Relaxed structures: C2/m BaBiO3(111) on C2/m SrBi2O4(100)

1 cell of BaBiO3(111) on 2 of SrBi2O4(100), with [1-10] along [001]; the film is strained by −0.4% and −1.6% in the plane and +1.0% along its normal. The learned potential PET-MAD placed the film on the substrate, for up to three pairs of terminations. DFT then relaxed up to 6 Å on each side of the interface, with the rest of the substrate held and the rest of the film rigid, and the same atoms of each slab alone.

The interface (16 Ba, 32 Bi, 80 O and 8 Sr atoms), relaxed in r2SCAN+rVV10:
136
Lattice="0 6.0357 0 -8.6748 0 0 0 0 56" pbc="T T F"
Bi -6.505 3.102 6.817
Bi -2.168 3.102 6.817
O -8.671 3.734 7.115
O -4.334 3.734 7.115
O -6.504 5.21 7.161
O -2.167 5.21 7.161
Bi -4.338 5.894 7.243
Bi -0.001 5.894 7.243
O -6.504 2.382 8.712
O -2.166 2.382 8.712
O -4.337 5.843 9.256
O 0.001 5.843 9.256
Sr -8.674 3.428 9.876
Sr -4.336 3.428 9.876
Sr -6.505 0.557 10.397
Sr -2.167 0.557 10.397
O -6.506 4.189 11.026
O -2.169 4.189 11.026
O -4.337 1.597 11.565
O 0 1.597 11.565
Bi -6.506 4.112 13.04
Bi -2.169 4.112 13.04
O -6.506 0.244 13.193
O -2.169 0.244 13.193
O -4.337 4.797 13.187
O 0 4.797 13.187
Bi -4.337 0.891 13.479
Bi 0 0.891 13.479
Bi -4.337 3.786 16.368
Bi 0 3.786 16.368
O -6.506 4.433 16.655
O -2.169 4.433 16.655
O -4.337 5.916 16.661
O 0 5.916 16.661
Bi -6.506 0.565 16.807
Bi -2.169 0.565 16.807
O -4.337 3.08 18.282
O 0 3.08 18.282
O -6.491 0.474 18.815
O -2.182 0.475 18.816
Sr -6.514 4.103 19.436
Sr -2.158 4.104 19.439
Sr -8.672 1.223 19.931
Sr -4.336 1.263 20.003
O -8.671 4.859 20.59
O -4.34 4.913 20.709
O -6.459 2.258 21.115
O -2.211 2.266 21.128
O -8.67 1.002 22.487
Bi -0.002 4.867 22.646
Bi -4.329 4.896 22.719
O -4.334 0.993 22.858
Bi -6.59 1.662 23.054
Bi -2.076 1.652 23.06
O -6.503 5.506 23.13
O -2.166 5.505 23.089
O -8.633 3.303 24.852
O -0.026 0.155 25.258
Ba -6.663 4.897 25.987
Ba -1.95 4.835 26.12
Bi -4.326 1.904 26.244
Bi -8.645 1.888 26.304
O -6.538 1.761 26.524
O -2.072 2.001 26.614
O -4.291 6.006 26.98
O -8.461 3.709 27.635
O -4.401 2.979 28.061
O -8.663 0.739 28.162
O -2.095 4.86 29.035
Bi -4.317 4.943 29.215
Ba -6.538 1.967 29.33
Ba -2.12 1.972 29.321
Bi -0.01 4.981 29.304
O -6.6 5.112 29.517
O -0.051 3.286 30.531
O -4.055 0.75 30.672
O -0.301 0.154 31.002
O -4.315 3.66 31.144
O -6.446 1.726 32.101
Bi -4.365 1.951 32.39
Bi -0.027 1.951 32.39
Ba -6.511 4.983 32.352
Ba -2.221 4.957 32.426
O -2.283 2.163 32.673
O -4.42 0.247 33.64
O -8.423 3.746 33.781
O -4.669 3.151 34.11
O -0.008 0.62 34.253
O -2.139 4.723 35.21
Ba -6.589 1.917 35.535
Ba -2.205 1.943 35.461
Bi -4.395 4.947 35.499
Bi -0.058 4.947 35.499
O -6.651 5.159 35.782
O -0.113 3.243 36.748
O -4.117 0.707 36.89
O -0.363 0.111 37.219
O -4.376 3.616 37.362
O -6.508 1.683 38.319
Bi -4.426 1.908 38.608
Bi -0.088 1.908 38.608
Ba -6.573 4.94 38.57
Ba -2.283 4.913 38.644
O -2.345 2.12 38.891
O -4.481 0.204 39.857
O -8.485 3.703 39.999
O -4.731 3.108 40.328
O -0.07 0.577 40.47
O -2.201 4.679 41.427
Ba -2.266 1.9 41.679
Bi -4.457 4.904 41.717
Bi -0.12 4.904 41.716
Ba -6.651 1.874 41.752
O -6.713 5.116 42
O -0.175 3.2 42.966
O -4.178 0.664 43.107
O -0.424 0.068 43.437
O -4.438 3.573 43.579
O -6.561 1.724 44.598
Bi -4.478 1.876 44.801
Ba -6.594 4.886 44.818
Ba -2.383 4.888 44.821
Bi -0.169 1.901 44.886
O -2.398 2.011 45.072
O -4.494 0.151 46.039
O -0.075 3.892 46.059
O -4.733 3.193 46.416
O -0.188 0.84 47.089
O -2.421 4.807 47.517
O -6.607 5.061 47.638
Ba -2.611 1.995 47.923
Bi -4.506 4.942 47.915
Bi -0.154 4.953 47.864
Ba -6.397 1.93 48.048
O -4.441 0.617 48.956
O -4.523 3.376 49.156

The strained slab of C2/m BaBiO3(111) alone (16 Ba, 16 Bi and 48 O atoms), relaxed in r2SCAN+rVV10:
80
Lattice="0 6.0357 0 -8.6748 0 0 0 0 38.4" pbc="T T F"
O -8.634 3.522 7.087
O -0.031 0.239 7.296
Bi -8.652 1.958 8.314
Ba -6.759 4.975 8.264
Bi -4.331 1.947 8.39
Ba -1.879 4.921 8.368
O -6.552 1.825 8.644
O -2.069 2.05 8.733
O -4.297 0.02 9.128
O -8.47 3.655 9.853
O -8.669 0.654 10.194
O -4.403 2.99 10.202
O -2.101 4.874 11.202
Ba -6.578 1.976 11.434
Ba -2.092 1.978 11.427
Bi -4.319 4.962 11.39
Bi -0.013 4.996 11.462
O -6.599 5.136 11.646
O -0.05 3.307 12.68
O -4.053 0.77 12.821
O -0.299 0.175 13.151
O -4.313 3.68 13.293
O -6.444 1.746 14.25
Bi -4.363 1.971 14.539
Bi -0.025 1.971 14.539
Ba -6.51 5.003 14.501
Ba -2.219 4.977 14.575
O -2.281 2.183 14.822
O -4.418 0.267 15.789
O -8.422 3.767 15.93
O -4.667 3.171 16.259
O -0.006 0.64 16.402
O -2.138 4.743 17.359
Ba -2.203 1.964 17.61
Bi -4.393 4.968 17.648
Bi -0.056 4.967 17.648
Ba -6.587 1.937 17.684
O -6.649 5.179 17.931
O -0.111 3.263 18.897
O -4.115 0.727 19.039
O -0.361 0.132 19.368
O -4.375 3.637 19.511
O -6.506 1.703 20.467
Ba -6.571 4.96 20.719
Bi -4.425 1.928 20.756
Bi -0.087 1.928 20.757
Ba -2.281 4.934 20.793
O -2.343 2.14 21.04
O -4.479 0.224 22.006
O -8.483 3.723 22.148
O -4.729 3.128 22.477
O -0.068 0.597 22.619
O -2.199 4.7 23.576
Ba -2.265 1.921 23.827
Ba -6.649 1.894 23.901
Bi -4.455 4.925 23.866
Bi -0.118 4.924 23.865
O -6.711 5.136 24.149
O -0.173 3.22 25.115
O -4.177 0.684 25.256
O -0.422 0.088 25.586
O -4.436 3.594 25.728
O -6.559 1.744 26.747
Bi -4.476 1.896 26.949
Bi -0.167 1.922 27.035
Ba -6.592 4.906 26.967
Ba -2.381 4.908 26.97
O -2.396 2.031 27.221
O -4.492 0.171 28.188
O -0.073 3.913 28.208
O -4.731 3.213 28.564
O -0.186 0.86 29.238
O -2.419 4.827 29.666
O -6.605 5.082 29.787
Bi -0.152 4.973 30.013
Ba -2.609 2.015 30.072
Bi -4.504 4.962 30.064
Ba -6.395 1.95 30.197
O -4.439 0.637 31.105
O -4.521 3.396 31.305

The interface (16 Ba, 32 Bi, 80 O and 8 Sr atoms), relaxed in r2SCAN+rVV10:
136
Lattice="0 6.0357 0 -8.6748 0 0 0 0 56" pbc="T T F"
Bi -6.505 3.102 6.887
Bi -2.168 3.102 6.887
O -8.671 3.734 7.185
O -4.334 3.734 7.185
O -6.504 5.21 7.232
O -2.167 5.21 7.232
Bi -4.338 5.894 7.313
Bi -0.001 5.894 7.313
O -6.504 2.382 8.782
O -2.166 2.382 8.782
O -4.337 5.843 9.326
O 0.001 5.843 9.326
Sr -8.674 3.428 9.946
Sr -4.336 3.428 9.946
Sr -6.505 0.557 10.468
Sr -2.167 0.557 10.468
O -6.506 4.189 11.096
O -2.169 4.189 11.096
O -4.337 1.597 11.636
O 0 1.597 11.636
Bi -6.506 4.112 13.11
Bi -2.169 4.112 13.11
O -6.506 0.244 13.263
O -2.169 0.244 13.263
O -4.337 4.797 13.257
O 0 4.797 13.257
Bi -4.337 0.891 13.55
Bi 0 0.891 13.55
Bi -4.337 3.786 16.438
Bi 0 3.786 16.438
O -6.506 4.433 16.725
O -2.169 4.433 16.725
O -4.337 5.916 16.731
O 0 5.916 16.731
Bi -6.506 0.565 16.878
Bi -2.169 0.565 16.878
O -4.337 3.08 18.353
O 0 3.08 18.353
O -6.517 0.473 18.884
O -2.159 0.475 18.887
Sr -6.518 4.103 19.511
Sr -2.159 4.109 19.518
Sr -8.672 1.221 20.044
Sr -4.34 1.247 20.026
O -8.666 4.854 20.74
O -4.352 4.924 20.695
O -6.43 2.234 21.189
O -2.25 2.252 21.201
O 0 0.986 22.655
Bi -4.339 4.819 22.722
Bi -0.01 4.872 22.788
O -4.344 0.95 22.949
Bi -6.517 1.636 23.126
Bi -2.164 1.623 23.125
O -2.183 5.491 23.095
O -6.503 5.492 23.191
O -4.335 3.363 25.12
O -0.058 5.79 25.386
Ba -6.525 4.74 26.133
Bi -0.014 1.637 26.218
Ba -2.148 4.693 26.276
O -6.449 1.641 26.482
Bi -4.361 1.852 26.471
O -2.261 1.784 26.634
O -4.348 5.937 27.176
O -8.481 3.703 27.735
O -0.013 0.753 28.181
O -4.455 2.955 28.218
O -2.131 4.85 29.145
Bi -0.032 4.969 29.349
Ba -6.629 1.957 29.41
Ba -2.111 1.955 29.4
Bi -4.354 4.947 29.379
O -6.625 5.146 29.638
O -0.072 3.277 30.616
O -4.076 0.74 30.757
O -0.322 0.145 31.086
O -4.336 3.65 31.229
O -6.467 1.717 32.186
Ba -6.532 4.973 32.437
Bi -4.386 1.941 32.475
Bi -0.048 1.942 32.475
Ba -2.242 4.947 32.511
O -2.304 2.153 32.758
O -4.441 0.237 33.724
O -8.444 3.737 33.866
O -4.69 3.141 34.195
O -0.029 0.611 34.337
O -2.16 4.713 35.294
Ba -2.226 1.934 35.546
Ba -6.61 1.907 35.62
Bi -4.416 4.938 35.584
Bi -0.079 4.938 35.584
O -6.672 5.149 35.867
O -0.134 3.233 36.833
O -4.138 0.697 36.974
O -0.384 0.102 37.304
O -4.397 3.607 37.446
O -6.529 1.674 38.403
Bi -4.447 1.898 38.692
Bi -0.11 1.898 38.692
Ba -6.594 4.93 38.654
Ba -2.304 4.904 38.728
O -2.366 2.11 38.975
O -4.502 0.194 39.942
O -8.506 3.693 40.083
O -4.752 3.098 40.412
O -0.091 0.567 40.555
O -2.222 4.67 41.512
Ba -6.672 1.864 41.837
Ba -2.288 1.891 41.763
Bi -4.478 4.895 41.801
Bi -0.141 4.894 41.801
O -6.734 5.106 42.084
O -0.196 3.19 43.05
O -4.2 0.654 43.192
O -0.445 0.059 43.521
O -4.459 3.564 43.664
O -6.577 1.681 44.64
Bi -4.499 1.868 44.928
Bi -0.171 1.875 44.893
Ba -6.567 4.883 44.875
Ba -2.421 4.89 44.901
O -2.409 1.997 45.144
O -0.053 3.895 46.049
O -4.523 0.068 46.137
O -4.744 3.131 46.535
O -0.153 0.823 47.015
O -2.262 5.045 47.743
Bi -0.163 4.926 47.83
Ba -2.388 2.121 47.957
O -6.765 5.162 47.984
Ba -6.666 2.089 48.095
Bi -4.514 5.247 48.137
O -4.474 1.068 48.975
O -0.208 3.317 49.046

The strained slab of C2/m BaBiO3(111) alone (16 Ba, 16 Bi and 48 O atoms), relaxed in r2SCAN+rVV10:
80
Lattice="0 6.0357 0 -8.6748 0 0 0 0 38.4" pbc="T T F"
O -4.342 3.51 7.305
O -0.058 5.769 7.368
Bi -0.027 1.599 8.188
Ba -6.555 4.749 8.297
O -6.459 1.685 8.434
Ba -2.148 4.72 8.402
Bi -4.377 1.908 8.512
O -2.277 1.782 8.629
O -4.38 6.019 9.309
O -8.505 3.69 9.805
O -0.016 0.719 10.179
O -4.476 2.957 10.289
O -2.144 4.852 11.204
Ba -2.117 1.94 11.427
Bi -4.366 4.951 11.45
Bi -0.045 4.965 11.412
Ba -6.648 1.943 11.454
O -6.636 5.144 11.677
O -0.084 3.274 12.674
O -4.088 0.738 12.815
O -0.334 0.142 13.145
O -4.348 3.648 13.287
O -6.479 1.714 14.244
Bi -4.398 1.939 14.533
Bi -0.06 1.939 14.533
Ba -6.544 4.971 14.495
Ba -2.254 4.944 14.569
O -2.316 2.151 14.816
O -4.452 0.235 15.782
O -8.456 3.734 15.924
O -4.702 3.139 16.253
O -0.041 0.608 16.396
O -2.172 4.71 17.352
Ba -2.238 1.931 17.604
Bi -4.428 4.935 17.642
Bi -0.091 4.935 17.642
Ba -6.622 1.905 17.678
O -6.684 5.147 17.925
O -0.146 3.231 18.891
O -4.15 0.695 19.033
O -0.395 0.099 19.362
O -4.409 3.604 19.504
O -6.54 1.671 20.461
Ba -6.606 4.928 20.713
Bi -4.459 1.896 20.75
Bi -0.121 1.896 20.751
Ba -2.315 4.901 20.786
O -2.377 2.108 21.034
O -4.514 0.192 22
O -8.518 3.691 22.141
O -4.764 3.095 22.471
O -0.103 0.565 22.613
O -2.234 4.667 23.57
Ba -2.299 1.888 23.821
Ba -6.684 1.862 23.895
Bi -4.49 4.892 23.859
Bi -0.153 4.892 23.859
O -6.746 5.104 24.142
O -0.207 3.188 25.109
O -4.211 0.652 25.25
O -0.457 0.056 25.579
O -4.471 3.561 25.722
O -6.588 1.678 26.698
Ba -6.579 4.881 26.933
Bi -4.511 1.865 26.986
Bi -0.183 1.873 26.951
Ba -2.433 4.887 26.959
O -2.42 1.994 27.202
O -0.065 3.893 28.107
O -4.534 0.066 28.195
O -4.755 3.129 28.593
O -0.165 0.82 29.073
O -2.273 5.043 29.801
Bi -0.175 4.924 29.888
Ba -2.399 2.118 30.015
O -6.777 5.16 30.042
Ba -6.678 2.086 30.153
Bi -4.526 5.244 30.195
O -4.486 1.066 31.034
O -0.219 3.314 31.104
